Relaxed structures: Pnma SrNbO3(100) on Fd-3m MgAl2O4(110)

1 cell of SrNbO3(100) on 1 of MgAl2O4(110), with [001] along [1-10]; the film is strained by +0.3% and +0.1% in the plane and −0.1% along its normal. The learned potential PET-MAD placed the film on the substrate, for up to three pairs of terminations. DFT then relaxed up to 6 Å on each side of the interface, with the rest of the substrate held and the rest of the film rigid, and the same atoms of each slab alone.

The interface (28 Al, 14 Mg, 10 Nb, 86 O and 10 Sr atoms), relaxed in r2SCAN+rVV10:
148
Lattice="5.7005 0 0 0 8.0617 0 0 0 48" pbc="T T F"
O 3.697 4.549 7.056
O 2.929 1.198 7.261
Al 3.006 3.001 7.389
O 1.476 2.97 8.319
Mg 5.477 4.125 8.307
Mg 2.95 5.984 8.255
Al 1.571 0.89 8.535
O 1.402 7.169 8.464
O 4.378 7.204 8.572
Al 4.166 0.88 8.677
O 4.21 2.736 8.72
O 0.067 0.906 9.595
Al 0.059 6.991 9.747
O 2.78 1.151 9.878
Al 2.868 3.035 10.023
O 2.862 4.902 10.003
O 0.004 5.119 9.976
Mg 0.008 1.99 11.259
O 1.563 3.14 11.317
Al 1.419 5.048 11.283
Al 4.286 5.063 11.297
O 1.259 6.923 11.288
O 4.456 6.942 11.308
O 4.139 3.13 11.369
Mg 2.849 7.974 11.363
O 2.85 4.93 12.571
O 0 5.147 12.571
Al 2.85 3.023 12.724
Al 0 7.054 12.724
O 0 0.899 12.877
O 2.85 1.116 12.877
Al 1.425 1.008 14.149
Al 4.275 1.008 14.149
O 1.578 2.915 14.149
O 4.122 2.915 14.149
Mg 0 4.031 14.149
Mg 2.85 6.046 14.149
O 1.272 7.162 14.149
O 4.429 7.162 14.149
O 0 0.899 15.421
O 2.85 1.116 15.421
Al 2.85 3.023 15.574
Al 0 7.054 15.574
O 2.85 4.93 15.728
O 0 5.147 15.728
Mg 2.85 0 17
Mg 0 2.015 17
O 1.578 3.131 17
O 4.122 3.131 17
Al 1.425 5.039 17
Al 4.275 5.039 17
O 1.272 6.946 17
O 4.429 6.946 17
O 2.85 4.93 18.271
O 0 5.147 18.271
Al 2.85 3.023 18.425
Al 0 7.054 18.425
O 0 0.899 18.578
O 2.85 1.116 18.578
Al 1.425 1.008 19.85
Al 4.275 1.008 19.85
O 1.578 2.915 19.85
O 4.122 2.915 19.85
Mg 0 4.031 19.85
Mg 2.85 6.046 19.85
O 1.272 7.162 19.85
O 4.429 7.162 19.85
O 0 0.899 21.122
O 2.85 1.116 21.122
Al 2.85 3.023 21.275
Al 0 7.054 21.275
O 2.85 4.93 21.428
O 0 5.147 21.428
Mg 0.007 2.002 22.718
O 1.572 3.132 22.675
O 4.132 3.127 22.686
Al 1.423 5.047 22.698
Al 4.286 5.049 22.705
O 1.265 6.939 22.693
O 4.442 6.947 22.721
Mg 2.846 8.039 22.699
Al 2.846 3.013 24.045
O 2.858 4.904 23.962
O 0.006 5.133 24.009
O 2.849 1.151 24.248
Al 0.035 7.033 24.215
O 0.017 0.938 24.353
Al 4.253 0.974 25.444
O 1.591 2.919 25.489
O 4.21 2.879 25.549
Mg 2.865 6.08 25.496
O 1.356 7.196 25.469
O 4.406 7.224 25.536
Al 1.422 0.938 25.602
Mg 0.033 4.111 25.67
Al 2.842 3.11 26.719
O 3.017 1.121 26.819
O 3.202 4.869 26.998
O 0.391 1.087 27.206
O 0.404 4.736 27.497
Sr 4.987 6.908 27.939
O 2.373 2.953 28.487
Nb 1.998 0.875 28.626
Nb 2.005 5.032 28.665
O 1.836 6.979 28.654
Sr 5.056 2.914 28.843
O 3.592 0.773 29.807
O 3.63 5.123 29.841
O 0.765 1.078 30.148
O 0.828 4.795 30.246
Nb 4.871 0.896 31.412
O 4.66 2.934 31.42
Nb 4.88 4.969 31.435
Sr 2.02 6.969 31.387
O 5.074 6.966 31.488
Sr 2.058 2.926 31.58
O 3.298 0.775 32.7
O 3.303 5.089 32.702
O 0.462 1.056 32.977
O 0.461 4.81 32.979
O 2.207 2.933 34.242
Sr 4.87 6.964 34.2
Nb 2.022 0.916 34.258
Sr 4.873 2.933 34.318
Nb 2.021 4.949 34.259
O 1.836 6.964 34.276
O 3.583 0.78 35.539
O 3.58 5.085 35.541
O 0.732 1.053 35.81
O 0.731 4.813 35.814
Sr 1.996 6.96 36.98
Nb 4.869 0.923 37.105
O 4.693 2.934 37.077
Nb 4.869 4.945 37.106
O 5.051 6.964 37.129
Sr 1.998 2.93 37.173
O 3.169 0.783 38.216
O 3.17 5.079 38.219
O 0.376 1.042 38.726
O 0.375 4.826 38.729
O 2.15 2.933 39.839
Nb 2.192 0.897 39.917
Nb 2.191 4.968 39.92
O 1.798 6.965 39.943
Sr 4.957 6.963 39.873
Sr 4.931 2.934 40.093
O 3.724 0.845 40.933
O 3.724 5.02 40.936

The strained slab of Pnma SrNbO3(100) alone (10 Nb, 30 O and 10 Sr atoms), relaxed in r2SCAN+rVV10:
50
Lattice="5.7005 0 0 0 8.0617 0 0 0 26.88" pbc="T T F"
O 1.287 0.943 6.743
O 1.286 4.929 6.744
Sr 5.651 6.968 7.537
Sr 5.561 2.935 7.765
Nb 2.468 0.934 8.157
O 2.66 2.936 8.207
Nb 2.466 4.938 8.157
O 2.444 6.966 8.268
O 4.422 0.835 8.433
O 4.421 5.037 8.44
O 1.13 1.022 9.557
O 1.135 4.851 9.562
Nb 4.976 0.924 10.518
O 4.835 2.936 10.46
Nb 4.978 4.948 10.522
O 5.067 6.967 10.562
Sr 2.032 6.97 10.808
Sr 2.15 2.933 10.86
O 3.4 0.821 11.901
O 3.4 5.051 11.898
O 0.496 1.059 12.162
O 0.495 4.813 12.164
Nb 2.056 0.92 13.443
O 2.241 2.936 13.427
Nb 2.055 4.952 13.444
Sr 4.904 6.967 13.385
Sr 4.907 2.936 13.504
O 1.869 6.967 13.461
O 3.616 0.784 14.724
O 3.614 5.088 14.726
O 0.765 1.056 14.995
O 0.765 4.816 14.999
Sr 2.03 6.963 16.165
Nb 4.903 0.926 16.29
O 4.727 2.937 16.262
Nb 4.903 4.948 16.291
O 5.085 6.968 16.314
Sr 2.031 2.933 16.358
O 3.203 0.787 17.401
O 3.204 5.082 17.404
O 0.41 1.045 17.911
O 0.409 4.829 17.914
O 2.183 2.936 19.024
Nb 2.225 0.9 19.102
Nb 2.225 4.971 19.105
O 1.831 6.968 19.128
Sr 4.99 6.966 19.058
Sr 4.964 2.937 19.279
O 3.757 0.848 20.118
O 3.757 5.023 20.121

The interface (28 Al, 14 Mg, 10 Nb, 86 O and 10 Sr atoms), relaxed in r2SCAN+rVV10:
148
Lattice="5.7005 0 0 0 8.0617 0 0 0 48" pbc="T T F"
O 3.697 4.549 7.078
O 2.929 1.198 7.283
Al 3.006 3.001 7.411
O 1.476 2.97 8.34
Mg 5.477 4.125 8.329
Mg 2.95 5.984 8.276
O 1.402 7.169 8.486
Al 1.571 0.89 8.557
O 4.378 7.204 8.594
Al 4.166 0.88 8.698
O 4.21 2.736 8.742
O 0.067 0.906 9.617
Al 0.059 6.991 9.77
O 2.78 1.151 9.899
Al 2.868 3.035 10.044
O 2.862 4.902 10.025
O 0.004 5.119 9.998
Mg 0.008 1.99 11.281
O 1.563 3.14 11.339
Al 1.419 5.048 11.305
Al 4.286 5.063 11.319
O 1.259 6.923 11.31
O 4.456 6.942 11.33
O 4.139 3.13 11.391
Mg 2.849 7.974 11.385
O 2.85 4.93 12.593
O 0 5.147 12.593
Al 2.85 3.023 12.746
Al 0 7.054 12.746
O 0 0.899 12.899
O 2.85 1.116 12.899
Al 1.425 1.008 14.171
Al 4.275 1.008 14.171
O 1.578 2.915 14.171
O 4.122 2.915 14.171
Mg 0 4.031 14.171
Mg 2.85 6.046 14.171
O 1.272 7.162 14.171
O 4.429 7.162 14.171
O 0 0.899 15.443
O 2.85 1.116 15.443
Al 2.85 3.023 15.596
Al 0 7.054 15.596
O 2.85 4.93 15.75
O 0 5.147 15.75
Mg 2.85 0 17.021
Mg 0 2.015 17.021
O 1.578 3.131 17.021
O 4.122 3.131 17.021
Al 1.425 5.039 17.021
Al 4.275 5.039 17.021
O 1.272 6.946 17.021
O 4.429 6.946 17.021
O 2.85 4.93 18.293
O 0 5.147 18.293
Al 2.85 3.023 18.447
Al 0 7.054 18.447
O 0 0.899 18.6
O 2.85 1.116 18.6
Al 1.425 1.008 19.872
Al 4.275 1.008 19.872
O 1.578 2.915 19.872
O 4.122 2.915 19.872
Mg 0 4.031 19.872
Mg 2.85 6.046 19.872
O 1.272 7.162 19.872
O 4.429 7.162 19.872
O 0 0.899 21.143
O 2.85 1.116 21.143
Al 2.85 3.023 21.297
Al 0 7.054 21.297
O 2.85 4.93 21.45
O 0 5.147 21.45
Mg 0.002 1.945 22.66
Al 1.439 5.095 22.735
Al 4.267 5.095 22.736
O 1.248 6.983 22.704
O 4.455 6.983 22.712
Mg 2.851 8.04 22.734
O 1.536 3.166 22.781
O 4.173 3.169 22.784
O 2.854 4.995 23.998
O 0.006 5.17 24.029
O 2.871 1.201 24.203
Al 2.857 3.111 24.231
Al 0.004 7.06 24.234
O 0 1.15 24.474
Mg 0.004 3.403 24.78
O 1.324 7.28 25.438
Al 1.589 0.988 25.536
Al 4.143 0.992 25.532
O 4.404 7.266 25.475
O 1.593 2.886 25.592
O 4.113 2.938 25.621
Mg 2.849 6.141 25.724
O 2.882 1.131 26.821
O 2.663 4.879 27.092
Al 2.821 3.109 27.151
Sr 0.043 5.486 27.239
O 1.407 2.871 28.37
O 4.162 3.087 28.477
O 1.316 7.125 28.487
O 4.236 6.896 28.689
Sr 2.859 0.859 29.357
Sr 2.823 5.104 29.633
Nb 0.022 3.006 29.721
O 0.185 5.018 29.802
Nb 0.017 7.135 29.819
O 5.478 1.028 29.959
O 1.528 2.898 31.117
O 1.631 7.223 31.146
O 4.45 3.181 31.334
O 4.546 6.916 31.503
Sr 0.049 1.039 32.564
Nb 2.889 3.023 32.59
Sr 0.07 5.005 32.638
O 2.703 5.045 32.621
Nb 2.907 7.06 32.63
O 3.1 1.02 32.686
O 1.345 2.896 33.909
O 1.346 7.199 33.91
O 4.196 3.17 34.18
O 4.195 6.925 34.182
Sr 2.904 1.017 35.403
O 0.241 5.048 35.445
O 5.57 1.017 35.479
Nb 0.056 3.031 35.462
Sr 2.907 5.048 35.522
Nb 0.055 7.064 35.463
O 1.664 2.938 36.691
O 1.665 7.159 36.689
O 4.422 3.12 36.983
O 4.422 6.971 36.985
Sr 5.678 1.016 38.001
Sr 0.171 5.046 38.055
O 2.77 5.048 38.267
O 2.954 1.016 38.427
Nb 2.908 3.056 38.456
Nb 2.905 7.038 38.456
O 0.948 2.884 39.325
O 0.945 7.206 39.319
Nb 5.03 3.108 40.447
Nb 5.025 7.007 40.447
O 3.157 3.083 40.539
O 3.153 7.018 40.536
O 5.321 5.052 40.565
O 5.169 1.01 40.721
Sr 2.041 1.022 40.924

The strained slab of Pnma SrNbO3(100) alone (10 Nb, 30 O and 10 Sr atoms), relaxed in r2SCAN+rVV10:
50
Lattice="5.7005 0 0 0 8.0617 0 0 0 26.88" pbc="T T F"
Sr 5.656 5.065 6.66
O 1.337 3.254 7.673
O 1.338 6.875 7.674
O 4.265 3.388 7.906
O 4.267 6.741 7.904
Sr 2.835 1.043 8.531
O 5.521 1.035 9.02
Nb 0.045 3.03 9.033
Nb 0.045 7.103 9.031
Sr 2.803 5.067 9.076
O 0.232 5.065 9.37
O 1.674 2.759 10.355
O 1.673 7.371 10.356
O 4.563 3.095 10.734
O 4.563 7.034 10.734
Sr 0.083 1.034 11.817
O 2.727 5.065 11.797
Nb 2.925 3.017 11.884
Sr 0.047 5.066 11.946
Nb 2.924 7.114 11.884
O 3.133 1.034 12.048
O 1.36 2.913 13.181
O 1.361 7.217 13.182
O 4.212 3.188 13.452
O 4.21 6.942 13.454
Sr 2.919 1.034 14.675
Nb 0.071 3.049 14.734
O 0.256 5.065 14.717
Nb 0.07 7.082 14.735
O 5.585 1.034 14.751
Sr 2.922 5.065 14.794
O 1.679 2.955 15.963
O 1.68 7.176 15.961
O 4.437 3.137 16.255
O 4.437 6.988 16.257
Sr 5.693 1.034 17.273
Sr 0.186 5.064 17.327
O 2.785 5.066 17.539
O 2.969 1.034 17.699
Nb 2.923 3.073 17.728
Nb 2.92 7.056 17.727
O 0.963 2.902 18.597
O 0.96 7.224 18.591
Nb 5.045 3.126 19.719
Nb 5.04 7.024 19.719
O 3.172 3.1 19.811
O 5.336 5.07 19.837
O 3.168 7.036 19.808
O 5.184 1.028 19.993
Sr 2.056 1.04 20.196

The interface (28 Al, 14 Mg, 10 Nb, 86 O and 10 Sr atoms), relaxed in r2SCAN+rVV10:
148
Lattice="5.7005 0 0 0 8.0617 0 0 0 48" pbc="T T F"
O 3.697 4.549 6.572
O 2.929 1.198 6.777
Al 3.006 3.001 6.905
O 1.476 2.97 7.835
Mg 5.477 4.125 7.823
Mg 2.95 5.984 7.771
O 1.402 7.169 7.98
Al 1.571 0.89 8.051
O 4.378 7.204 8.088
Al 4.166 0.88 8.193
O 4.21 2.736 8.236
O 0.067 0.906 9.111
Al 0.059 6.991 9.264
O 2.78 1.151 9.394
Al 2.868 3.035 9.539
O 2.862 4.902 9.519
O 0.004 5.119 9.492
Mg 0.008 1.99 10.775
O 1.563 3.14 10.833
Al 1.419 5.048 10.799
Al 4.286 5.063 10.813
O 1.259 6.923 10.804
O 4.456 6.942 10.824
O 4.139 3.13 10.885
Mg 2.849 7.974 10.879
O 2.85 4.93 12.087
O 0 5.147 12.087
Al 2.85 3.023 12.24
Al 0 7.054 12.24
O 0 0.899 12.393
O 2.85 1.116 12.393
Al 1.425 1.008 13.665
Al 4.275 1.008 13.665
O 1.578 2.915 13.665
O 4.122 2.915 13.665
Mg 0 4.031 13.665
Mg 2.85 6.046 13.665
O 1.272 7.162 13.665
O 4.429 7.162 13.665
O 0 0.899 14.937
O 2.85 1.116 14.937
Al 2.85 3.023 15.09
Al 0 7.054 15.09
O 2.85 4.93 15.244
O 0 5.147 15.244
Mg 2.85 0 16.515
Mg 0 2.015 16.515
O 1.578 3.131 16.515
O 4.122 3.131 16.515
Al 1.425 5.039 16.515
Al 4.275 5.039 16.515
O 1.272 6.946 16.515
O 4.429 6.946 16.515
O 2.85 4.93 17.787
O 0 5.147 17.787
Al 2.85 3.023 17.941
Al 0 7.054 17.941
O 0 0.899 18.094
O 2.85 1.116 18.094
Al 1.425 1.008 19.366
Al 4.275 1.008 19.366
O 1.578 2.915 19.366
O 4.122 2.915 19.366
Mg 0 4.031 19.366
Mg 2.85 6.046 19.366
O 1.272 7.162 19.366
O 4.429 7.162 19.366
O 0 0.899 20.638
O 2.85 1.116 20.638
Al 2.85 3.023 20.791
Al 0 7.054 20.791
O 2.85 4.93 20.944
O 0 5.147 20.944
Mg 0.008 2.016 22.219
O 1.58 3.132 22.196
O 4.136 3.132 22.203
Al 4.291 5.046 22.216
Al 1.422 5.05 22.213
O 1.26 6.939 22.19
Mg 2.844 8.038 22.219
O 4.439 6.944 22.251
O 2.866 4.908 23.47
O 0.004 5.131 23.535
Al 2.862 3.035 23.577
Al 0.025 7.031 23.737
O 2.888 1.168 23.765
O 0.003 0.952 23.852
O 1.422 7.223 24.874
Al 1.466 0.946 25.016
Al 4.263 1.008 24.996
O 1.615 2.909 24.996
Mg 2.891 6.073 24.978
O 4.183 2.928 25.102
O 4.412 7.25 25.11
Mg 0.055 4.094 25.223
Al 2.83 3.124 26.321
O 2.997 1.171 26.423
O 2.963 4.943 26.61
Sr 4.318 7.105 27.667
O 1.716 3 27.816
O 1.241 7.077 27.81
Nb 1.387 1.081 27.915
Nb 1.386 5.187 27.899
O 5.546 4.98 29.046
O 5.616 1.098 29.092
O 2.795 0.634 29.285
O 2.598 4.978 29.502
Nb 4.265 0.931 30.613
Sr 1.438 2.984 30.6
Nb 4.261 4.948 30.602
O 4.47 6.964 30.632
O 4.106 2.929 30.719
Sr 1.429 6.98 30.728
O 0.105 1.044 31.907
O 0.13 4.822 31.885
O 2.956 0.797 32.133
O 3.004 5.079 32.191
Nb 1.429 0.923 33.439
Sr 4.281 2.939 33.38
Nb 1.43 4.955 33.438
O 1.243 6.97 33.421
O 1.615 2.939 33.457
Sr 4.278 6.97 33.498
O 5.57 1.06 34.72
O 5.569 4.818 34.719
O 2.719 0.785 34.993
O 2.72 5.092 34.99
O 4.491 6.971 36.112
Sr 1.382 2.94 36.211
Nb 4.277 0.894 36.275
Nb 4.277 4.985 36.275
Sr 1.438 6.971 36.348
O 4.092 2.94 36.367
O 0.22 0.987 37.46
O 0.219 4.892 37.463
O 3.037 0.611 37.831
O 3.035 5.26 37.828
O 1.632 2.938 38.813
Nb 1.412 0.907 39.129
Sr 4.181 2.942 39.086
Nb 1.41 4.983 39.131
O 1.172 6.972 39.134
Sr 4.179 6.979 39.635
O 5.646 1.272 40.278
O 5.65 4.6 40.28
O 2.704 1.106 40.51
O 2.703 4.767 40.508
Sr 1.351 2.939 41.489

The strained slab of Pnma SrNbO3(100) alone (10 Nb, 30 O and 10 Sr atoms), relaxed in r2SCAN+rVV10:
50
Lattice="5.7005 0 0 0 8.0617 0 0 0 26.88" pbc="T T F"
Sr 3.429 6.995 6.677
O 0.832 6.995 6.909
Nb 0.722 1.008 7.145
O 4.545 0.985 7.101
O 0.917 2.964 7.087
Nb 0.722 4.92 7.145
O 4.545 4.945 7.101
O 2.325 0.812 8.277
O 2.325 5.117 8.277
Nb 4.285 0.976 9.154
Nb 4.285 4.953 9.154
O 4.314 6.995 9.172
O 4.178 2.964 9.316
Sr 1.557 2.964 9.538
Sr 1.347 6.995 9.596
O 0.081 1.033 10.625
O 0.081 4.895 10.625
O 3.039 0.868 10.921
O 3.039 5.06 10.92
Nb 1.42 0.948 12.147
Sr 4.271 2.964 12.087
Nb 1.42 4.98 12.146
O 1.234 6.995 12.128
O 1.606 2.964 12.164
Sr 4.269 6.995 12.206
O 5.561 1.085 13.428
O 5.56 4.843 13.427
O 2.709 0.81 13.7
O 2.711 5.117 13.698
O 4.481 6.996 14.819
Sr 1.372 2.965 14.918
Nb 4.268 0.919 14.982
Nb 4.268 5.011 14.982
O 4.083 2.965 15.074
Sr 1.428 6.996 15.055
O 0.21 1.012 16.167
O 0.209 4.917 16.17
O 3.027 0.636 16.538
O 3.025 5.285 16.536
O 1.622 2.963 17.52
Nb 1.402 0.933 17.836
Sr 4.172 2.968 17.794
Nb 1.401 5.008 17.838
O 1.163 6.997 17.841
Sr 4.169 7.004 18.342
O 5.636 1.297 18.985
O 5.64 4.625 18.988
O 2.695 1.131 19.218
O 2.694 4.792 19.215
Sr 1.341 2.964 20.196
